Relaxed point defects in Cu3PS4 (Pmn21)

Each is one defect in a periodic cell, named by the atoms that it adds and removes. Nearby atoms may have rearranged, and its site needn't be the most stable one. Unless it was free, the lattice is the bulk crystal's, which may come from another functional.

One interstitial H atom (Cu24HP8S32, charge +1), loosely relaxed in r2SCAN+rVV10:
65
Lattice="7.1833 6.2636 -6.0202 7.1833 -6.2636 -6.0202 -7.1833 6.2636 -6.0202" pbc="T T T"
S 7.196 5.12 -15.986
Cu 5.378 4.2 -14.987
Cu 9.006 4.213 -14.989
P 3.569 7.366 -15.024
S 3.571 1.119 -12.977
S 10.687 1.185 -12.976
S 3.557 7.367 -12.957
S 7.141 0.821 -12.785
S 1.693 4.173 -12.752
S 5.464 4.176 -12.74
S 8.866 4.189 -12.742
S 1.738 10.427 -12.746
Cu 1.75 2.029 -11.991
Cu 5.383 2.042 -11.984
Cu 8.855 2.062 -11.959
P 7.164 5.152 -12.033
Cu 3.576 5.299 -12.006
Cu 1.737 8.285 -11.973
P 0.058 11.405 -12.04
S 7.159 -1.136 -9.956
S -0.014 5.12 -9.974
S 7.179 5.129 -9.963
S 3.589 -0.85 -9.76
S 10.784 -0.84 -9.736
S -1.908 2.07 -9.713
S 1.874 2.051 -9.742
S 5.278 2.065 -9.736
S 9.049 2.065 -9.719
S 3.595 5.411 -9.742
S -1.907 8.33 -9.733
S 1.867 8.325 -9.726
Cu 9 -2.058 -8.99
Cu -0.018 0.925 -9.024
Cu 7.159 0.931 -9.011
P 3.581 1.079 -9.034
Cu -1.844 4.224 -8.984
Cu 1.833 4.214 -9.016
Cu 5.367 4.21 -8.977
Cu 9.001 4.216 -8.977
Cu -0.029 7.187 -9.031
P 3.572 7.353 -9.041
Cu 5.349 -2.057 -8.949
S 3.593 1.112 -6.958
S 7.179 -5.45 -6.752
S -0.042 0.811 -6.762
S 7.164 0.808 -6.753
S 1.499 4.037 -6.811
S 5.466 -2.117 -6.707
S -1.767 4.149 -6.728
S 5.548 4.149 -6.735
H 2.458 4.847 -6.2
P 7.17 -1.122 -6.027
Cu 3.583 -0.948 -6.006
Cu 1.753 1.932 -5.957
Cu 5.408 2.012 -5.952
P -0.165 5.2 -5.982
Cu -3.609 5.328 -5.998
Cu 5.386 -4.287 -5.946
Cu -1.804 1.996 -5.948
Cu 4.208 5.703 -5.833
S 3.576 -0.84 -3.747
S -1.907 2.061 -3.704
S 1.871 2.06 -3.717
Cu -0.018 0.928 -2.992
P 3.578 1.083 -3.01

One interstitial H atom (Cu24HP8S32, charge -1), loosely relaxed in r2SCAN+rVV10:
65
Lattice="7.1833 6.2636 -6.0202 7.1833 -6.2636 -6.0202 -7.1833 6.2636 -6.0202" pbc="T T T"
S 7.202 5.126 -16.011
Cu 5.389 4.206 -15.016
Cu 9.032 4.228 -15.008
S 3.638 1.097 -12.985
S 10.826 1.122 -12.997
S 3.582 7.366 -12.998
S 7.249 0.946 -12.853
S 8.901 4.188 -12.763
S 5.474 4.253 -12.773
S 1.65 10.421 -12.787
S 1.725 4.156 -12.719
Cu 5.464 2.126 -12.065
P 7.201 5.184 -12.071
Cu 1.807 1.994 -11.982
Cu 9.019 2.043 -11.988
P 0.012 5.151 -12.039
Cu 3.582 5.329 -12
Cu 1.773 8.291 -12.002
H 5.663 -0.192 -11.299
S 0.021 5.118 -9.971
S 7.191 5.132 -9.993
S 7.309 -1.23 -9.838
S 3.607 -0.841 -9.79
S 10.816 -0.848 -9.805
S -1.87 2.04 -9.758
S 5.325 2.063 -9.773
S 3.582 5.418 -9.75
S -1.871 8.318 -9.752
S 1.935 8.348 -9.762
S 9.079 2.035 -9.745
S 1.92 2.089 -9.737
P 3.614 1.093 -9.053
P 10.792 1.064 -9.052
Cu 0.056 7.193 -9.069
Cu 5.398 -2.011 -8.973
Cu 0.034 0.927 -9.028
Cu 7.156 0.863 -9.007
Cu -1.799 4.184 -9.02
Cu 5.372 4.209 -8.995
Cu 9.006 4.194 -9.017
P -3.565 7.325 -9.042
P 3.629 7.357 -9.042
Cu 9.135 -2.103 -8.934
Cu 1.807 4.233 -8.871
S 3.586 1.134 -6.975
S 7.211 -5.446 -6.773
S 0.053 0.849 -6.759
S -1.797 4.086 -6.786
S 5.489 -2.088 -6.72
S 7.186 0.822 -6.743
S 5.434 4.195 -6.734
S 1.541 4.276 -6.666
Cu -3.659 5.25 -6.071
Cu 3.467 5.296 -6.064
Cu 5.458 -4.235 -5.985
Cu 3.607 -0.93 -6.03
Cu -1.759 1.967 -5.984
Cu 5.411 2.037 -5.982
Cu 1.783 2.161 -5.989
P 7.155 5.148 -6.047
P -0.396 5.394 -5.838
S 3.608 -0.864 -3.766
S 1.934 2.047 -3.726
S -1.863 2.077 -3.732
Cu 0.027 0.933 -3.017

One interstitial H atom (Cu24HP8S32, atomic moments summing to 0.7 μB), loosely relaxed in r2SCAN+rVV10:
65
Lattice="7.1833 6.2636 -6.0202 7.1833 -6.2636 -6.0202 -7.1833 6.2636 -6.0202" pbc="T T T"
S 7.181 5.114 -15.989
Cu 5.351 4.219 -14.999
Cu 8.986 4.193 -14.986
P 3.565 7.378 -15.021
S 3.552 1.133 -12.98
S 10.678 1.209 -12.983
S 3.576 7.401 -12.956
S 1.685 4.182 -12.758
S 5.457 4.202 -12.753
S 7.06 0.878 -12.75
S 8.846 4.159 -12.739
S 1.719 10.43 -12.746
Cu 3.575 5.32 -12.064
Cu 1.726 2.025 -12.021
Cu 8.818 2.014 -11.95
Cu 5.325 2.086 -11.953
P -0.014 5.149 -12.019
P 7.161 5.161 -12.038
Cu 1.746 8.286 -11.967
P 0.036 11.398 -12.044
S 7.178 5.128 -9.965
S 7.078 -1.077 -9.877
S 0.02 5.101 -9.948
S 3.567 -0.872 -9.771
S 1.867 2.001 -9.779
S 3.64 5.456 -9.809
S 10.751 -0.825 -9.733
S -1.906 2.075 -9.701
S 5.256 2.075 -9.716
S 9.046 2.077 -9.713
S -1.91 8.333 -9.733
S 1.856 8.312 -9.722
Cu 1.944 4.178 -9.14
Cu 8.926 -2.034 -9.009
Cu -0.023 0.912 -9.002
P 3.573 1.048 -9.033
Cu 7.151 0.974 -8.964
Cu 5.353 4.225 -8.973
Cu 9.009 4.228 -8.978
Cu -0.043 7.158 -8.989
P 3.58 7.365 -9.049
Cu 5.309 -2.044 -8.901
Cu -1.825 4.233 -8.95
S 3.638 0.992 -6.97
S 1.806 3.87 -6.979
S 7.159 -5.459 -6.763
S 5.478 -2.135 -6.674
S -0.014 0.831 -6.736
S 7.155 0.824 -6.711
S -1.795 4.204 -6.696
S 5.511 4.163 -6.736
H 2.56 4.764 -6.255
Cu 3.569 -1.038 -5.99
Cu 5.369 2.037 -5.964
Cu -1.773 2.06 -5.953
P -0.111 5.206 -5.952
Cu -3.638 5.348 -6.006
Cu 5.383 -4.298 -5.928
Cu 1.833 1.897 -5.947
Cu 4.187 5.729 -5.826
S 3.591 -0.837 -3.738
S -1.905 2.093 -3.698
S 1.87 2.072 -3.724
Cu -0.021 0.934 -3.005
P 3.572 1.093 -3.01
